Computed properties of KNiF2Cl2 (P4/mmm)

This crystal was modelled from KTiF2Cl2 (P4/mmm; itself a constructed crystal) by replacing Ti by Ni.

Method
We optimised the atoms and lattice with plane-wave r2SCAN in our DFT code, keeping the symmetry. For comparison we relaxed it with PBEsol (our DFT code) and the machine-learned potential PET-OMat-S.

Computing times, on virtual CPUs of a shared AMD EPYC server
Method | k-points | One run
r2SCAN (our DFT code) | 10×10×5 | 32 s on 1 CPU
r2SCAN (VASP) | 10×10×5 | not given
PBEsol (our DFT code) | 10×10×5 | 21 s on 1 CPU
r2SCAN+SOC (VASP) | 10×10×5 | not given
r2SCAN+rVV10 (VASP) | 10×10×5 | not given
r2SCAN-L (VASP) | 10×10×5 | not given
PET-OMat-S | n/a | under 1 s on 1 CPU
PBEsol+DMFT (w2dynamics) | 12×12×6 | not given
One run is the wall time to compute the 6-atom cell from scratch, at fixed geometry with those k-points, plus any analysis of its bands, orbitals and charges, which differs between methods. DMFT's k-points and times are for primitive cells, which can have fewer atoms, and one run covers its bands and all the iterations of its loop.

A machine-learned potential finds that this structure, once disturbed, distorts and gains at least 136 meV per atom. The properties listed below are for a state with no moment on Ni. The density of states is a broadened average over interpolated bands, and can be 20% or more from the value at the Fermi level itself.

Structure
The crystal is tetragonal, P4/mmm (No. 123), with a = 3.808 Å, c = 7.637 Å. Its sites are F 2e (0, 1/2, 1/2); Cl 2h (1/2, 1/2, 0.209); K 1a (0, 0, 0); Ni 1d (1/2, 1/2, 1/2).

Stability
At 0 K, r2SCAN finds no imaginary vibration at the zone centre, though PET-OMat-S finds it unstable, with imaginary vibration in a supercell of 24 atoms (down to 44i cm⁻¹).

Properties
Property | r2SCAN | PBEsol | PET-OMat-S
Formation energy (eV/atom) | −1.715 | −1.479 | n/a
Volume per atom (Å³) | 18.46 | 18.12 | 20.01
Bulk modulus (GPa) | n/a | 55 | 41
Density of states at E_F (states/eV per atom) | 0.21 | 0.31 | n/a
Shear modulus (GPa) | n/a | 30 | 22
Debye temperature from elasticity (K) | n/a | 389 | 339
Highest phonon at Γ (cm⁻¹) | 494 | 476 | 419

It has no band gap in r2SCAN, and the states at the Fermi level are mainly Ni d. Local-orbital PBEsol in the program SIESTA disagrees on the density of states at E_F, giving 0.51 states/eV per atom. The hybrid HSE06 in our DFT code has no result, as its electronic state failed the program's own checks. Dynamical mean-field theory (PBEsol+DMFT in w2dynamics; U = 8.9 eV and J = 0.93 eV on Ni d; a static U of 4 eV on Cl p and 12 eV on F p) describes the paramagnet at 600 K. Such results depend on U and J, and some true Mott insulators stay metals. The paramagnet is a metal whose quasiparticles are damped, so its mass enhancement is rough. It has a mass enhancement of 2.7 and unscreened d moments of up to 1.0 μB.